Relaxed crystal structures

SmZn2 (Imma), relaxed in r2SCAN:
{"group": "Imma", "cell": {"a": 4.513, "b": 7.309, "c": 7.484}, "sites": [["Sm", "4e", 0, 0.25, 0.0336], ["Zn", "8h", 0, 0.0508, 0.6655]]}

Tm2Zn17 (R-3m), relaxed in r2SCAN:
{"group": "R-3m", "cell": {"a": 8.81, "c": 12.938}, "sites": [["Tm", "6c", 0, 0, 0.3347], ["Zn", "6c", 0, 0, 0.0997], ["Zn", "9d", 0.5, 0, 0.5], ["Zn", "18f", 0.2976, 0, 0], ["Zn", "18h", 0.1621, 0.8379, 0.4859]]}

PrZnGa (P63/mmc), relaxed in r2SCAN:
{"group": "P6_3/mmc", "cell": {"a": 4.451, "c": 7.841}, "sites": [["Pr", "2a", 0, 0, 0], ["Zn", "2c", "1/3", "2/3", 0.25], ["Ga", "2d", "1/3", "2/3", 0.75]]}

BaZn (Pnma), relaxed in r2SCAN:
{"group": "Pnma", "cell": {"a": 9.708, "b": 4.663, "c": 6.156}, "sites": [["Ba", "4c", 0.1737, 0.25, 0.0661], ["Zn", "4c", 0.017, 0.25, 0.5651]]}
